Relaxed point defects in AsInMgAl2Se4 (P1)

Each is one defect in a periodic cell, named by the atoms that it adds and removes. Nearby atoms may have rearranged, and its site needn't be the most stable one. Unless it was free, the lattice is the bulk crystal's, which may come from another functional.

N in place of one Se atom (Al12As6In6Mg6NSe23, charge -1), loosely relaxed in r2SCAN+rVV10:
54
Lattice="-8.2422 -2.5583 -6.5676 3.5225 -7.9216 6.5629 -12.3344 2.4469 6.3446" pbc="T T T"
Se -9.233 -2.042 -2.456
Mg -7.508 -3.943 -1.778
Se -12.474 -3.605 -1.292
N -5.814 -3.789 -0.735
Al -16.046 -0.457 -0.71
Al -9.142 -0.516 -0.619
Al -4.844 -5.285 -0.513
Al -2.363 -0.446 -0.53
As -9.158 -5.286 -0.124
As -6.801 -0.237 -0.099
As -13.715 -0.091 -0.148
As -2.434 -5.189 0.031
As -0.032 -0.031 0.002
Al -5.711 -2.428 0.431
Al -12.563 -2.111 0.579
Al -8.059 -7.305 0.655
Se -17.211 -1.4 1.216
Se -10.355 -1.403 1.311
Se -3.589 -1.446 1.303
Se -5.873 -6.593 1.389
In -15.987 -3.672 1.873
In -9.071 -3.681 1.913
In -4.659 -8.845 1.996
In -2.166 -3.558 2.037
Se -13.495 -3.17 2.5
Se -8.96 -8.415 2.572
Se -2.159 -8.332 2.608
Se -6.642 -3.12 2.584
Se 0.291 -3.002 2.716
Se -14.918 0.566 3.9
Se -10.372 -4.622 3.992
Se -17.232 -4.475 4.002
Se -8.009 0.635 3.976
Se -3.483 -4.576 4.059
Mg -15.955 -6.656 4.477
Mg -8.998 -6.73 4.499
Mg -13.524 -1.519 4.472
Mg -6.659 -1.485 4.519
Mg -2.174 -6.721 4.604
Se -13.488 -6.282 5.161
Se -11.085 -1.07 5.196
Se -6.574 -6.324 5.275
Se 0.257 -6.251 5.338
Al -10.148 -3.176 5.884
Al -3.248 -3.144 5.955
As -7.819 -2.792 6.449
Al -13.62 -4.778 7.035
Al -6.662 -4.817 7.149
Al -11.185 0.425 7.079
Se -11.385 -4.09 7.776
Se -4.421 -4.155 7.856
In -3.162 -6.463 8.43
In -10.129 -6.349 8.412
Se -7.662 -5.786 9.094

N in place of one Se atom (Al12As6In6Mg6NSe23, charge +1, atomic moments summing to 1.2 μB), loosely relaxed in r2SCAN+rVV10:
54
Lattice="-8.2422 -2.5583 -6.5676 3.5225 -7.9216 6.5629 -12.3344 2.4469 6.3446" pbc="T T T"
Se -9.223 -2.038 -2.455
Mg -7.52 -3.969 -1.855
Se -12.422 -3.573 -1.315
N -5.788 -3.88 -0.723
Al -16.063 -0.449 -0.712
Al -9.226 -0.545 -0.606
Al -2.333 -0.457 -0.562
Al -4.796 -5.436 -0.507
As -13.735 -0.087 -0.156
As -9.123 -5.279 -0.108
As -2.41 -5.187 0.018
As -6.862 -0.289 0.03
As -0.03 -0.02 0.002
Al -5.579 -2.42 0.377
Al -12.601 -2.103 0.584
Al -8.052 -7.313 0.674
Se -17.218 -1.412 1.218
Se -3.547 -1.462 1.292
Se -10.401 -1.381 1.345
Se -5.884 -6.542 1.428
In -15.971 -3.672 1.855
In -9.229 -3.688 1.926
In -4.654 -8.843 1.986
In -2.13 -3.604 2.049
Se -6.748 -2.908 2.427
Se -13.482 -3.202 2.501
Se -8.912 -8.453 2.589
Se -2.174 -8.326 2.644
Se 0.307 -3.058 2.714
Se -14.938 0.554 3.89
Se -10.383 -4.65 4.019
Se -17.264 -4.499 3.967
Se -8.031 0.63 3.959
Se -3.539 -4.571 4.053
Mg -13.505 -1.518 4.437
Mg -15.946 -6.666 4.46
Mg -8.981 -6.743 4.516
Mg -2.159 -6.678 4.591
Mg -6.617 -1.425 4.571
Se -13.496 -6.275 5.165
Se -11.083 -1.061 5.193
Se -6.541 -6.32 5.286
Se 0.24 -6.256 5.358
Al -10.16 -3.167 5.893
Al -3.239 -3.118 5.922
As -7.814 -2.794 6.426
Al -13.603 -4.792 7.046
Al -11.193 0.424 7.08
Al -6.659 -4.809 7.164
Se -11.384 -4.078 7.795
Se -4.401 -4.117 7.855
In -10.13 -6.344 8.393
In -3.14 -6.358 8.51
Se -7.659 -5.808 9.091

N in place of one Se atom (Al12As6In6Mg6NSe23, charge +3), loosely relaxed in r2SCAN+rVV10:
54
Lattice="-8.2422 -2.5583 -6.5676 3.5225 -7.9216 6.5629 -12.3344 2.4469 6.3446" pbc="T T T"
As -8.224 -2.599 -6.492
Se -9.226 -2.1 -2.429
Mg -7.448 -3.948 -1.807
Se -12.463 -3.566 -1.354
N -5.717 -3.896 -0.786
Al -16.112 -0.408 -0.651
Al -4.802 -5.432 -0.557
Al -9.3 -0.627 -0.548
Al -2.279 -0.469 -0.533
As -9.148 -5.29 -0.131
As -2.364 -5.25 0.016
Al -5.365 -2.474 0.226
As -6.998 -0.518 0.431
Al -12.696 -2.128 0.558
Al -8 -7.288 0.69
Se -17.197 -1.409 1.289
Se -3.497 -1.447 1.334
Se -10.555 -1.36 1.376
Se -5.829 -6.516 1.45
In -16 -3.722 1.793
In -9.344 -3.645 1.849
In -4.661 -8.82 2.041
In -2.146 -3.624 2.022
Se -6.956 -2.334 2.132
Se -13.525 -3.267 2.482
Se -8.916 -8.433 2.581
Se -2.15 -8.392 2.692
Se 0.332 -3.069 2.741
Se -17.244 -4.557 3.946
Se -14.922 0.555 3.921
Se -10.346 -4.674 3.994
Se -3.57 -4.567 4.022
Se -8.115 0.698 4.03
Mg -1.964 -6.502 4.343
Mg -13.527 -1.547 4.392
Mg -8.909 -6.754 4.53
Mg -15.92 -6.743 4.469
Mg -6.672 -1.343 4.61
Se -13.489 -6.246 5.163
Se -11.09 -1.079 5.194
Se -6.447 -6.374 5.261
Se 0.313 -6.252 5.391
Al -10.188 -3.198 5.885
Al -3.263 -3.115 5.906
As -10.245 -7.992 6.392
As -7.827 -2.853 6.364
Al -6.639 -4.852 7.126
Al -13.592 -4.845 7.091
Al -11.125 0.389 7.098
Se -11.382 -4.077 7.826
Se -4.422 -4.086 7.845
In -10.142 -6.358 8.416
In -3.182 -6.282 8.604
Se -7.655 -5.833 9.058

N in place of one Se atom (Al12As6In6Mg6NSe23, atomic moments summing to 0.6 μB), loosely relaxed in r2SCAN+rVV10:
54
Lattice="-8.2422 -2.5583 -6.5676 3.5225 -7.9216 6.5629 -12.3344 2.4469 6.3446" pbc="T T T"
Se -9.247 -2.038 -2.464
Mg -7.553 -3.951 -1.807
Se -12.442 -3.592 -1.315
Al -16.054 -0.458 -0.726
N -5.849 -3.842 -0.632
Al -9.157 -0.504 -0.627
Al -4.811 -5.375 -0.463
Al -2.368 -0.449 -0.547
As -13.726 -0.089 -0.164
As -9.141 -5.279 -0.072
As -6.81 -0.229 -0.108
As -2.421 -5.16 0.031
As -0.042 -0.026 -0.015
Al -5.733 -2.379 0.51
Al -12.579 -2.109 0.568
Al -8.048 -7.328 0.663
Se -17.21 -1.402 1.214
Se -3.587 -1.465 1.29
Se -10.371 -1.386 1.3
Se -5.875 -6.584 1.419
In -15.971 -3.67 1.857
In -4.635 -8.868 1.984
In -9.135 -3.649 1.953
In -2.142 -3.561 2.057
Se -13.485 -3.182 2.495
Se -8.939 -8.429 2.579
Se -2.158 -8.319 2.596
Se -6.652 -3.193 2.583
Se 0.301 -3.003 2.718
Se -14.928 0.558 3.892
Se -10.394 -4.629 4.003
Se -17.258 -4.45 3.989
Se -8.015 0.619 3.961
Se -3.475 -4.585 4.054
Mg -13.506 -1.515 4.45
Mg -8.991 -6.725 4.503
Mg -15.969 -6.639 4.462
Mg -6.635 -1.478 4.509
Mg -2.155 -6.718 4.595
Se -13.501 -6.284 5.146
Se -11.08 -1.062 5.202
Se -6.563 -6.306 5.272
Se 0.274 -6.241 5.335
Al -10.155 -3.172 5.891
Al -3.243 -3.133 5.926
As -7.816 -2.789 6.432
Al -13.614 -4.777 7.012
Al -11.184 0.435 7.077
Al -6.653 -4.806 7.154
Se -11.392 -4.085 7.779
Se -4.394 -4.15 7.845
In -3.149 -6.458 8.445
In -10.128 -6.348 8.391
Se -7.665 -5.78 9.093

N in place of one Se atom (Al12As6In6Mg6NSe23, charge +2, atomic moments summing to 0.6 μB), loosely relaxed in r2SCAN+rVV10:
54
Lattice="-8.2422 -2.5583 -6.5676 3.5225 -7.9216 6.5629 -12.3344 2.4469 6.3446" pbc="T T T"
As -8.233 -2.583 -6.505
Se -9.198 -2.077 -2.419
Mg -7.47 -3.97 -1.809
Se -12.458 -3.576 -1.335
N -5.733 -3.901 -0.801
Al -16.093 -0.418 -0.659
Al -4.804 -5.432 -0.564
Al -9.295 -0.632 -0.529
Al -2.281 -0.457 -0.546
As -13.758 -0.079 -0.155
As -9.141 -5.294 -0.139
As -2.387 -5.245 0.003
Al -5.381 -2.47 0.196
As -6.992 -0.538 0.45
Al -12.694 -2.132 0.574
Al -8.034 -7.285 0.708
Se -17.207 -1.416 1.269
Se -3.518 -1.444 1.307
Se -5.851 -6.517 1.436
Se -10.547 -1.377 1.387
In -15.999 -3.718 1.822
In -9.343 -3.67 1.852
In -4.668 -8.81 2.037
In -2.15 -3.6 1.992
Se -6.953 -2.358 2.141
Se -13.528 -3.255 2.496
Se -8.896 -8.45 2.606
Se -2.15 -8.371 2.668
Se 0.315 -3.068 2.724
Se -17.271 -4.559 3.946
Se -14.919 0.557 3.918
Se -10.326 -4.68 4.009
Se -3.577 -4.536 4.008
Se -8.1 0.683 4.03
Mg -1.935 -6.437 4.251
Mg -13.514 -1.542 4.409
Mg -8.91 -6.762 4.547
Mg -15.933 -6.721 4.468
Mg -6.665 -1.354 4.614
Se -13.494 -6.262 5.157
Se -11.085 -1.081 5.196
Se -6.45 -6.378 5.297
Se 0.28 -6.252 5.405
Al -10.163 -3.191 5.888
Al -3.25 -3.119 5.916
As -7.813 -2.842 6.386
Al -13.588 -4.83 7.058
Al -11.147 0.401 7.087
Al -6.645 -4.847 7.157
Se -11.382 -4.085 7.81
Se -4.402 -4.121 7.84
In -10.129 -6.358 8.414
In -3.153 -6.304 8.626
Se -7.655 -5.832 9.082
